Relaxed structures: P63mc MgTe(11-20) on C2/c LiTa3O8(110)

2 cells of MgTe(11-20) on 3 of LiTa3O8(110), with [0001] along [1-10]; the film is strained by −0.2% and −4.5% in the plane and +2.5% along its normal. The learned potential PET-MAD placed the film on the substrate, for up to three pairs of terminations. DFT then relaxed up to 6 Å on each side of the interface, with the rest of the substrate held and the rest of the film rigid, and the same atoms of each slab alone.

The interface (18 Li, 32 Mg, 144 O, 54 Ta and 32 Te atoms), relaxed in r2SCAN+rVV10:
280
Lattice="-0.0631 7.4212 0 -15.0808 0 0 0 0 56" pbc="T T F"
O -13.528 0.21 7.486
O -8.501 0.21 7.486
O -3.474 0.21 7.486
O -10.696 1.633 8.83
O -5.669 1.633 8.83
O -0.642 1.633 8.83
Ta -14.094 0.637 9.051
Ta -9.067 0.637 9.051
Ta -4.04 0.637 9.051
O -13.259 2.465 9.476
O -8.232 2.465 9.476
O -3.205 2.465 9.476
O -15.129 6.377 9.573
O -10.103 6.377 9.573
O -5.076 6.377 9.573
Li -14.217 4.193 9.734
Li -9.19 4.193 9.734
Li -4.163 4.193 9.734
O -12.46 0.104 10.261
O -7.434 0.104 10.261
O -2.407 0.104 10.261
O -11.069 4.068 10.27
O -6.043 4.068 10.27
O -1.016 4.068 10.27
Ta -11.619 2.24 10.374
Ta -6.592 2.24 10.374
Ta -1.565 2.24 10.374
Ta -11.535 5.955 10.723
Ta -6.508 5.955 10.723
Ta -1.481 5.955 10.723
O -15.023 1.329 11.344
O -9.996 1.329 11.344
O -4.969 1.329 11.344
O -13.268 5.09 11.29
O -8.241 5.09 11.29
O -3.214 5.09 11.29
O -12.461 2.249 12.169
O -7.434 2.249 12.169
O -2.407 2.249 12.169
O -10.693 6.093 12.368
O -5.666 6.093 12.368
O -0.639 6.093 12.368
Ta -14.036 1.495 12.965
Ta -9.009 1.495 12.965
Ta -3.982 1.495 12.965
Ta -14.025 5.082 13.094
Ta -8.998 5.082 13.094
Ta -3.971 5.082 13.094
O -14.79 3.396 13.155
O -9.764 3.396 13.155
O -4.737 3.396 13.155
O -13.203 7.146 13.189
O -8.175 7.146 13.189
O -3.149 7.146 13.189
O -10.61 0.894 13.968
O -5.583 0.894 13.968
O -0.556 0.894 13.968
O -12.439 4.855 14.04
O -7.412 4.855 14.04
O -2.385 4.855 14.04
Li -11.5 3.031 14.298
Li -6.473 3.031 14.298
Li -1.446 3.031 14.298
Ta -11.545 6.64 14.333
Ta -6.518 6.64 14.333
Ta -1.492 6.64 14.333
O -14.953 5.745 14.766
O -9.926 5.745 14.766
O -4.899 5.745 14.766
O -13.25 1.994 14.862
O -8.223 1.994 14.862
O -3.196 1.994 14.862
O -12.263 6.895 16.04
O -7.236 6.895 16.04
O -2.209 6.895 16.04
O -10.56 3.144 16.136
O -5.534 3.144 16.136
O -0.507 3.144 16.136
Ta -13.968 2.248 16.569
Ta -8.941 2.248 16.569
Ta -3.914 2.248 16.569
Li -14.013 5.857 16.604
Li -8.986 5.857 16.604
Li -3.96 5.857 16.604
O -14.84 0.573 16.934
O -9.813 0.573 16.934
O -4.786 0.573 16.934
O -13.074 4.034 16.863
O -8.047 4.034 16.863
O -3.02 4.034 16.863
O -12.299 1.715 17.669
O -7.272 1.715 17.669
O -2.245 1.715 17.669
O -10.737 5.513 17.734
O -5.71 5.513 17.734
O -0.683 5.513 17.734
Ta -11.454 3.79 17.826
Ta -6.428 3.79 17.826
Ta -1.401 3.79 17.826
Ta -11.5 7.387 17.852
Ta -6.473 7.387 17.852
Ta -1.446 7.387 17.852
O -14.813 2.819 18.57
O -9.786 2.819 18.57
O -4.759 2.819 18.57
O -13.123 6.609 18.631
O -8.096 6.609 18.631
O -3.07 6.609 18.631
O -12.327 3.768 19.541
O -7.3 3.768 19.541
O -2.273 3.768 19.541
O -10.574 0.136 19.602
O -5.548 0.136 19.602
O -0.521 0.136 19.602
Ta -13.95 2.99 20.32
Ta -8.923 2.99 20.32
Ta -3.896 2.99 20.32
Ta -13.996 6.587 20.346
Ta -8.969 6.587 20.346
Ta -3.942 6.587 20.346
O -14.713 4.864 20.439
O -9.687 4.864 20.439
O -4.66 4.864 20.439
O -13.088 1.241 20.504
O -8.061 1.241 20.504
O -3.034 1.241 20.504
O -10.547 2.383 21.239
O -5.52 2.383 21.239
O -0.493 2.383 21.239
O -12.376 6.343 21.31
O -7.349 6.343 21.31
O -2.322 6.343 21.31
Ta -11.419 0.707 21.604
Ta -6.392 0.707 21.604
Ta -1.365 0.707 21.604
Li -11.437 4.519 21.568
Li -6.41 4.519 21.568
Li -1.383 4.519 21.568
O -14.89 7.233 22.036
O -9.863 7.233 22.036
O -4.836 7.233 22.036
O -13.187 3.482 22.133
O -8.16 3.482 22.133
O -3.133 3.482 22.133
O -12.137 0.962 23.31
O -7.11 0.962 23.31
O -2.083 0.962 23.31
O -10.497 4.632 23.407
O -5.471 4.632 23.407
O -0.444 4.632 23.407
Ta -13.905 3.737 23.839
Ta -8.878 3.737 23.839
Ta -3.851 3.737 23.839
Li -13.95 7.346 23.875
Li -8.923 7.346 23.875
Li -3.896 7.346 23.875
O -13.011 5.522 24.133
O -7.984 5.522 24.133
O -2.957 5.522 24.133
O -14.777 2.061 24.204
O -9.75 2.061 24.204
O -4.723 2.061 24.204
O -12.241 3.222 24.973
O -7.209 3.222 24.968
O -2.192 3.208 24.971
O -10.662 6.987 25.028
O -5.636 6.983 25.028
O -0.621 6.966 25.047
Ta -11.368 1.454 25.139
Ta -11.414 5.284 25.078
Ta -6.395 5.286 25.079
Ta -1.385 5.267 25.101
Ta -1.305 1.436 25.165
Ta -6.313 1.461 25.161
O -14.76 4.274 25.811
O -9.694 4.302 25.82
O -4.705 4.263 25.834
O -12.949 0.668 25.949
O -7.958 0.716 25.921
O -2.91 0.705 25.979
O -0.343 1.61 26.844
O -5.395 1.622 26.853
O -10.455 1.666 26.858
O -2.182 5.212 26.881
O -12.213 5.268 26.871
O -7.14 5.294 26.881
Ta -13.925 4.411 27.451
Ta -3.903 4.389 27.504
Ta -8.861 4.468 27.483
Ta -8.822 0.729 27.624
Ta -13.779 0.649 27.706
Ta -3.736 0.656 27.748
O -12.949 2.792 27.819
O -9.473 6.359 27.76
O -7.92 2.822 27.852
O -14.428 6.277 27.905
O -4.383 6.265 27.909
O -2.914 2.8 27.971
O -10.391 3.955 28.472
Li -11.258 6.15 28.465
O -7.203 0.434 28.571
O -2.095 0.446 28.647
O -0.28 3.937 28.61
Li -6.278 6.104 28.588
O -12.152 0.489 28.68
O -5.363 3.918 28.674
Li -1.145 6.071 28.799
Ta -1.182 2.228 29.027
Ta -11.357 2.352 29.017
Ta -6.317 2.203 29.055
O -4.736 1.186 29.302
O -14.651 1.28 29.296
O -9.7 1.375 29.343
O -11.974 3.203 30.47
O -7.214 2.208 30.59
O -1.584 2.455 30.723
Mg -8.67 0.953 31.043
Te -8.678 5.548 31.218
Te -1.444 6.037 31.719
Mg -11.144 4.214 31.984
Mg -1.923 1.325 32.284
Te -4.415 2.394 32.3
Mg -3.703 4.916 32.698
Te -10.483 1.711 32.927
Mg -7.915 5.152 34.049
Te -12.612 5.652 34.006
Mg -0.213 4.974 34.064
Te -0.177 2.166 34.261
Mg -12.727 1.001 34.369
Te -5.352 6.119 34.492
Mg -5.351 1.464 34.614
Te -7.897 2.457 34.674
Te -1.369 5.902 36.508
Mg -1.398 1.278 36.618
Mg -11.663 5 36.614
Te -9.061 5.953 36.571
Te -11.787 2.213 36.705
Mg -4.029 5.074 36.719
Mg -9.206 1.286 36.78
Te -3.97 2.298 36.828
Mg -12.856 1.3 39.017
Mg -5.316 1.3 39.017
Te -7.907 2.236 39.017
Te -0.366 2.236 39.017
Mg -7.88 5.01 39.016
Mg -0.34 5.01 39.016
Te -12.838 5.948 39.016
Te -5.297 5.948 39.016
Mg -9.086 1.3 41.352
Mg -1.546 1.3 41.352
Te -11.677 2.236 41.351
Te -4.137 2.236 41.351
Mg -11.65 5.01 41.351
Mg -4.11 5.01 41.351
Te -9.068 5.948 41.351
Te -1.527 5.948 41.351
Mg -12.856 1.3 43.687
Mg -5.316 1.3 43.687
Te -7.907 2.236 43.686
Te -0.366 2.236 43.686
Mg -7.88 5.01 43.686
Mg -0.34 5.01 43.686
Te -12.838 5.948 43.686
Te -5.297 5.948 43.686
Te -11.702 2.26 46.011
Te -4.162 2.26 46.011
Te -9.038 5.967 46.013
Te -1.498 5.967 46.013
Mg -9.07 1.36 46.096
Mg -1.529 1.36 46.096
Mg -11.672 5.074 46.097
Mg -4.132 5.074 46.097
Mg -13.299 0.941 47.845
Mg -5.759 0.941 47.845
Mg -14.974 4.653 47.843
Mg -7.434 4.653 47.843
Te -8.079 2.126 48.558
Te -0.538 2.126 48.558
Te -12.661 5.849 48.558
Te -5.12 5.849 48.558

The strained slab of P63mc MgTe(11-20) alone (32 Mg and 32 Te atoms), relaxed in r2SCAN+rVV10:
64
Lattice="-0.0631 7.4212 0 -15.0808 0 0 0 0 30.24" pbc="T T F"
Te -11.862 2.172 6.744
Te -4.324 2.172 6.742
Te -8.895 5.895 6.739
Te -1.355 5.896 6.741
Mg -9.552 0.978 7.476
Mg -2.012 0.978 7.477
Mg -11.2 4.691 7.481
Mg -3.66 4.69 7.481
Mg -12.878 1.397 9.191
Mg -5.337 1.396 9.19
Mg -7.883 5.111 9.188
Mg -0.342 5.112 9.188
Te -7.964 2.301 9.316
Te -0.424 2.302 9.316
Te -12.794 6.009 9.317
Te -5.254 6.009 9.317
Te -11.723 2.292 11.597
Te -4.184 2.292 11.597
Te -9.037 6.006 11.596
Te -1.497 6.006 11.596
Mg -9.123 1.36 11.658
Mg -1.583 1.36 11.658
Mg -11.635 5.069 11.664
Mg -4.094 5.069 11.664
Mg -12.867 1.379 13.959
Mg -5.327 1.379 13.959
Te -7.918 2.315 13.959
Te -0.378 2.315 13.959
Mg -7.891 5.089 13.959
Mg -0.351 5.089 13.959
Te -12.849 6.027 13.958
Te -5.309 6.027 13.958
Mg -9.097 1.379 16.294
Mg -1.557 1.379 16.294
Te -11.688 2.315 16.294
Te -4.148 2.315 16.294
Mg -11.662 5.089 16.293
Mg -4.121 5.089 16.293
Te -9.079 6.027 16.293
Te -1.538 6.027 16.293
Mg -12.867 1.379 18.629
Mg -5.327 1.379 18.629
Te -7.918 2.315 18.628
Te -0.378 2.315 18.628
Mg -7.891 5.089 18.628
Mg -0.351 5.089 18.628
Te -12.849 6.027 18.628
Te -5.309 6.027 18.628
Mg -9.081 1.439 21.039
Mg -1.54 1.439 21.039
Te -11.713 2.339 20.953
Te -4.173 2.339 20.953
Mg -11.683 5.153 21.039
Mg -4.143 5.153 21.039
Te -9.05 6.046 20.955
Te -1.509 6.046 20.955
Mg -13.31 1.019 22.787
Mg -5.77 1.019 22.787
Mg -14.986 4.732 22.785
Mg -7.445 4.732 22.785
Te -8.09 2.204 23.5
Te -0.55 2.204 23.5
Te -12.672 5.927 23.501
Te -5.131 5.927 23.501

The interface (18 Li, 32 Mg, 144 O, 54 Ta and 32 Te atoms), relaxed in r2SCAN+rVV10:
280
Lattice="-0.0631 7.4212 0 -15.0808 0 0 0 0 56" pbc="T T F"
O -13.39 0.329 7.154
O -8.363 0.329 7.154
O -3.336 0.329 7.154
Li -12.051 1.61 7.249
Li -7.024 1.61 7.249
Li -1.997 1.61 7.249
O -10.649 1.613 8.443
O -5.622 1.613 8.443
O -0.595 1.613 8.443
Ta -14.082 0.579 8.765
Ta -9.055 0.579 8.765
Ta -4.028 0.579 8.765
O -13.104 2.326 9
O -8.077 2.326 9
O -3.05 2.326 9
O -10.153 6.402 9.173
O -5.126 6.402 9.173
O -0.1 6.402 9.173
O -12.469 0.042 9.936
O -7.442 0.042 9.936
O -2.415 0.042 9.936
O -11.111 4.04 9.946
O -6.084 4.04 9.946
O -1.057 4.04 9.946
Ta -11.581 2.246 10.094
Ta -6.554 2.246 10.094
Ta -1.527 2.246 10.094
Ta -11.525 5.883 10.379
Ta -6.498 5.883 10.379
Ta -1.471 5.883 10.379
O -14.973 1.31 10.95
O -9.946 1.31 10.95
O -4.919 1.31 10.95
O -13.239 5.128 11.04
O -8.212 5.128 11.04
O -3.185 5.128 11.04
O -12.462 2.244 11.815
O -7.435 2.244 11.815
O -2.408 2.244 11.815
O -10.684 6.093 12.028
O -5.657 6.093 12.028
O -0.63 6.093 12.028
Ta -14.047 1.482 12.647
Ta -9.02 1.482 12.647
Ta -3.994 1.482 12.647
O -14.798 3.367 12.819
O -9.772 3.367 12.819
O -4.745 3.367 12.819
Ta -14.032 5.064 12.754
Ta -9.005 5.064 12.754
Ta -3.978 5.064 12.754
O -13.207 7.171 12.885
O -8.18 7.171 12.885
O -3.153 7.171 12.885
O -10.61 0.894 13.635
O -5.583 0.894 13.635
O -0.556 0.894 13.635
O -12.439 4.855 13.707
O -7.412 4.855 13.707
O -2.385 4.855 13.707
Li -11.5 3.031 13.965
Li -6.473 3.031 13.965
Li -1.446 3.031 13.965
Ta -11.545 6.64 14.001
Ta -6.518 6.64 14.001
Ta -1.492 6.64 14.001
O -14.953 5.745 14.433
O -9.926 5.745 14.433
O -4.899 5.745 14.433
O -13.25 1.994 14.529
O -8.223 1.994 14.529
O -3.196 1.994 14.529
O -12.263 6.895 15.707
O -7.236 6.895 15.707
O -2.209 6.895 15.707
O -10.56 3.144 15.803
O -5.534 3.144 15.803
O -0.507 3.144 15.803
Ta -13.968 2.248 16.236
Ta -8.941 2.248 16.236
Ta -3.914 2.248 16.236
Li -14.013 5.857 16.271
Li -8.986 5.857 16.271
Li -3.96 5.857 16.271
O -13.074 4.034 16.529
O -8.047 4.034 16.529
O -3.02 4.034 16.529
O -14.84 0.573 16.601
O -9.813 0.573 16.601
O -4.786 0.573 16.601
O -12.299 1.715 17.335
O -7.272 1.715 17.335
O -2.245 1.715 17.335
O -10.737 5.513 17.401
O -5.71 5.513 17.401
O -0.683 5.513 17.401
Ta -11.454 3.79 17.493
Ta -6.428 3.79 17.493
Ta -1.401 3.79 17.493
Ta -11.5 7.387 17.519
Ta -6.473 7.387 17.519
Ta -1.446 7.387 17.519
O -14.813 2.819 18.237
O -9.786 2.819 18.237
O -4.759 2.819 18.237
O -13.123 6.609 18.298
O -8.096 6.609 18.298
O -3.07 6.609 18.298
O -12.327 3.768 19.208
O -7.3 3.768 19.208
O -2.273 3.768 19.208
O -10.574 0.136 19.27
O -5.548 0.136 19.27
O -0.521 0.136 19.27
Ta -13.95 2.99 19.987
Ta -8.923 2.99 19.987
Ta -3.896 2.99 19.987
Ta -13.996 6.587 20.013
Ta -8.969 6.587 20.013
Ta -3.942 6.587 20.013
O -14.713 4.864 20.106
O -9.687 4.864 20.106
O -4.66 4.864 20.106
O -13.088 1.241 20.171
O -8.061 1.241 20.171
O -3.034 1.241 20.171
O -10.547 2.383 20.906
O -5.52 2.383 20.906
O -0.493 2.383 20.906
O -12.376 6.343 20.977
O -7.349 6.343 20.977
O -2.322 6.343 20.977
Li -11.437 4.519 21.235
Li -6.41 4.519 21.235
Li -1.383 4.519 21.235
Ta -11.419 0.707 21.271
Ta -6.392 0.707 21.271
Ta -1.365 0.707 21.271
O -14.89 7.233 21.703
O -9.863 7.233 21.703
O -4.836 7.233 21.703
O -13.187 3.482 21.8
O -8.16 3.482 21.8
O -3.133 3.482 21.8
O -12.137 0.962 22.977
O -7.11 0.962 22.977
O -2.083 0.962 22.977
O -10.497 4.632 23.074
O -5.471 4.632 23.074
O -0.444 4.632 23.074
Ta -13.905 3.737 23.506
Ta -8.878 3.737 23.506
Ta -3.851 3.737 23.506
Li -13.95 7.346 23.542
Li -8.923 7.346 23.542
Li -3.896 7.346 23.542
O -13.011 5.522 23.8
O -7.984 5.522 23.8
O -2.957 5.522 23.8
O -14.777 2.061 23.871
O -9.75 2.061 23.871
O -4.723 2.061 23.871
O -12.231 3.209 24.613
O -7.212 3.203 24.617
O -2.185 3.207 24.609
Ta -11.411 5.308 24.746
O -10.636 7.008 24.692
O -5.65 7.003 24.714
O -0.61 7 24.689
Ta -11.345 1.464 24.843
Ta -1.303 1.458 24.822
Ta -6.402 5.288 24.765
Ta -1.372 5.296 24.76
Ta -6.314 1.461 24.867
O -14.758 4.284 25.472
O -9.723 4.294 25.505
O -4.709 4.292 25.498
O -12.943 0.698 25.617
O -2.893 0.722 25.677
O -7.917 0.764 25.745
O -0.375 1.662 26.515
O -7.225 5.237 26.465
O -2.177 5.247 26.468
O -12.175 5.263 26.474
O -10.452 1.655 26.581
O -5.42 1.663 26.577
Ta -13.893 4.515 27.095
Ta -8.93 4.52 27.177
Ta -3.887 4.513 27.153
Ta -13.833 0.716 27.338
Ta -3.745 0.727 27.408
O -12.923 2.86 27.45
Ta -8.806 0.742 27.456
O -2.885 2.912 27.531
O -14.384 6.351 27.454
O -9.327 6.359 27.612
O -4.311 6.356 27.561
O -7.924 2.954 27.686
O -10.374 3.953 28.315
O -5.282 3.96 28.341
O -0.153 3.991 28.301
O -12.282 0.576 28.417
O -2.227 0.643 28.484
O -7.276 0.663 28.546
Ta -11.388 2.344 28.681
Ta -1.209 2.4 28.653
Ta -6.264 2.36 28.797
O -14.729 1.315 28.997
O -9.776 1.376 29.089
O -4.674 1.372 29.062
Li -13.329 0.837 30.175
O -12.316 2.621 30.232
O -1.857 2.781 30.232
Li -3.195 1.406 30.284
Li -8.381 1.292 30.463
O -6.829 2.588 30.516
Mg -12.516 3.353 32.05
Te -13.28 6.047 31.974
Te -6.367 5.943 32.137
Mg -6.198 3.159 32.327
Te -10.052 2.199 32.541
Te -3.666 2.008 32.793
Mg -11.035 7.135 33.038
Mg -4.006 6.79 33.109
Te -14.197 2.261 34.258
Mg -14.497 6.872 34.394
Mg -1.821 2.997 34.533
Te -1.972 5.793 34.631
Mg -7.104 6.797 34.7
Te -6.888 2.156 34.915
Te -9.659 5.796 34.946
Mg -9.438 3.026 35.059
Mg -13.403 3.101 36.881
Te -13.507 5.903 36.887
Te -2.89 2.15 36.998
Te -5.722 5.89 36.994
Mg -3.1 6.789 37.016
Mg -5.502 3.101 37.083
Te -10.835 2.128 37.213
Mg -10.903 6.782 37.185
Te -14.368 2.164 39.374
Te -6.828 2.164 39.374
Mg -9.419 3.1 39.374
Mg -1.879 3.1 39.374
Te -9.501 5.873 39.373
Te -1.96 5.873 39.373
Mg -14.458 6.811 39.373
Mg -6.918 6.811 39.373
Te -10.598 2.164 41.709
Te -3.058 2.164 41.709
Mg -13.19 3.1 41.709
Mg -5.649 3.1 41.709
Te -13.271 5.873 41.708
Te -5.73 5.873 41.708
Mg -10.688 6.811 41.708
Mg -3.147 6.811 41.708
Te -14.368 2.164 44.043
Te -6.828 2.164 44.043
Mg -9.419 3.1 44.044
Mg -1.879 3.1 44.044
Te -9.501 5.873 44.043
Te -1.96 5.873 44.043
Mg -14.458 6.811 44.043
Mg -6.918 6.811 44.043
Te -10.573 2.14 46.368
Te -3.033 2.14 46.368
Te -13.3 5.854 46.37
Te -5.76 5.854 46.37
Mg -13.206 3.04 46.453
Mg -5.665 3.04 46.453
Mg -10.666 6.747 46.454
Mg -3.126 6.747 46.454
Mg -8.976 3.459 48.202
Mg -1.436 3.459 48.202
Mg -14.905 7.168 48.2
Mg -7.364 7.168 48.2
Te -14.197 2.275 48.915
Te -6.656 2.275 48.915
Te -9.678 5.973 48.916
Te -2.138 5.973 48.916
